Relaxed structures: Zn0.375Cd0.625Se/Zn0.6875Cd0.3125S0.375Se0.5Te0.125 on InP(001)

Each layer is strained to the substrate's lattice, and an alloy is one quasirandom cell.

Bulk Zn0.6875Cd0.3125S0.375Se0.5Te0.125, strained in its (001) plane (5 Cd, 6 S, 8 Se, 2 Te and 11 Zn atoms), relaxed in r2SCAN+rVV10:
32
Lattice="8.3226 0 0 0 8.3226 0 0 0 11.1214" pbc="T T T"
Zn 0.088 0.017 0.638
Zn 4.08 0.089 0.726
Cd 8.316 4.121 0.775
Zn 4.174 4.065 0.858
Se 2.048 0.04 2.086
Te 6.281 0.007 2.106
S 2.172 4.126 2.162
S 6.155 4.129 2.181
Zn 2.011 2.122 3.438
Zn 2.071 6.204 3.368
Zn 6.316 2.2 3.514
Zn 6.245 6.098 3.46
Se 4.141 1.995 4.697
Se 4.141 6.343 4.723
S 0.025 2.109 4.759
Se 0.017 6.212 4.789
Zn 8.302 0.091 6.078
Zn 0.061 4.073 6.067
Zn 4.186 0.03 6.151
Cd 4.089 4.159 6.158
Se 2.07 0.029 7.422
Se 6.249 0.14 7.533
Se 1.937 4.127 7.598
Te 6.357 4.065 7.705
Cd 2.105 2.029 9.149
Cd 2.041 6.288 9.05
Zn 6.227 1.965 9.239
Cd 6.283 6.401 9.174
S 8.24 1.963 10.485
S 4.245 2.09 10.578
S 0.048 6.332 10.6
Se 4.12 6.216 10.673

A superlattice of the two layers (21 Cd, 9 S, 36 Se, 3 Te and 27 Zn atoms), relaxed in r2SCAN:
96
Lattice="8.3226 0 0 0 8.3226 0 0 0 34.7271" pbc="T T T"
Zn 0.024 0.111 0.61
Cd 4.174 0.04 0.77
Cd 0.042 4.09 0.757
Cd 4.137 4.12 0.869
Se 1.941 0.134 2.185
Se 6.414 0.136 2.172
Se 6.283 4.05 2.378
Se 2.055 4.051 2.441
Cd 2.024 6.336 3.747
Cd 6.32 6.319 3.716
Zn 2.046 2.01 3.788
Zn 6.311 2.031 3.767
Se 4.182 1.942 5.077
Se 0.011 2.061 5.226
Se 4.18 6.355 5.244
Se 0.002 6.247 5.407
Zn 4.181 0.029 6.631
Zn 0.012 4.117 6.649
Cd 4.172 4.105 6.63
Zn 0.013 0.034 6.665
Se 2.098 0.014 7.989
Se 6.253 0.012 7.989
Se 1.973 4.159 8.112
Se 6.371 4.158 8.11
Cd 2.022 2.041 9.668
Cd 6.312 2.038 9.662
Cd 2.027 6.296 9.681
Cd 6.308 6.294 9.675
Se 4.17 2.073 11.166
Se 4.171 6.24 11.226
Se 0 1.947 11.359
Se 0.001 6.378 11.409
Cd 4.168 0.028 12.807
Cd 4.188 4.124 12.794
Cd 8.304 4.139 12.828
Zn 8.318 0.033 12.899
Se 2.009 0.094 14.335
Se 6.313 0.103 14.357
Se 2.101 4.033 14.386
Se 6.227 4.052 14.453
Zn 2.102 2.062 15.83
Cd 2.122 6.227 15.815
Zn 6.218 2.053 15.881
Cd 6.195 6.266 15.883
Se 0.021 2.024 17.177
Se 4.134 2.096 17.286
Se 0.023 6.277 17.374
Se 4.129 6.184 17.514
Zn 0.091 0.037 18.605
Zn 4.064 0.039 18.675
Cd 8.317 4.091 18.835
Zn 4.131 4.083 18.874
Se 2.042 0.031 20.078
Te 6.27 0.028 20.071
S 2.165 4.131 20.217
S 6.127 4.12 20.201
Zn 2.054 6.216 21.397
Zn 2.007 2.107 21.455
Zn 6.291 2.19 21.54
Zn 6.233 6.116 21.452
Se 4.126 1.997 22.734
Se 4.136 6.351 22.741
S 0.01 2.105 22.782
Se 8.316 6.217 22.813
Zn 8.292 0.09 24.114
Zn 0.036 4.073 24.102
Zn 4.176 0.029 24.174
Cd 4.077 4.172 24.194
Se 2.063 0.03 25.463
Se 6.237 0.137 25.573
Se 1.919 4.133 25.636
Te 6.342 4.058 25.754
Cd 2.032 6.293 27.103
Cd 2.094 2.032 27.194
Cd 6.276 6.401 27.22
Zn 6.223 1.953 27.292
S 8.234 1.951 28.554
S 4.239 2.095 28.639
Se 4.115 6.212 28.729
S 0.039 6.353 28.659
Zn 0.084 0.017 29.865
Zn 4.076 0.087 29.898
Cd 8.309 4.132 29.932
Zn 4.183 4.069 30.066
Se 2.068 0.036 31.3
Te 6.253 0.003 31.32
S 2.156 4.132 31.339
S 6.177 4.139 31.382
Zn 2.016 2.142 32.636
Zn 2.092 6.186 32.578
Zn 6.32 2.207 32.72
Zn 6.239 6.099 32.691
Se 4.145 2.123 33.907
S 0.031 2.04 33.955
Se 4.136 6.204 33.981
Se 0.036 6.298 34.007
